Relaxed structures: AuSn with In on 4 of 10 Sn sites

The cell and atoms relaxed within their starting symmetry. The learned potential PET-MAD chose the sites of any additives.

The crystal (Au10In4Sn6), relaxed in r2SCAN:
{"group": "C2", "cell": {"a": 17.149, "b": 7.437, "c": 7.09, "beta": 93.57}, "sites": [["Au", "4c", 0.0505, 0.0525, 0.3517], ["Au", "4c", 0.0506, 0.5509, 0.8505], ["Au", "4c", 0.1493, 0.551, 0.549], ["Au", "4c", 0.15, 0.0461, 0.0486], ["Au", "4c", 0.2498, 0.0496, 0.7506], ["In", "4c", 0.1003, 0.2168, 0.7016], ["In", "4c", 0.2012, 0.7142, 0.8993], ["Sn", "2a", 0, 0.8853, 0], ["Sn", "2b", 0, 0.7177, 0.5], ["Sn", "4c", 0.1003, 0.3825, 0.1974], ["Sn", "4c", 0.2014, 0.8848, 0.3988]]}
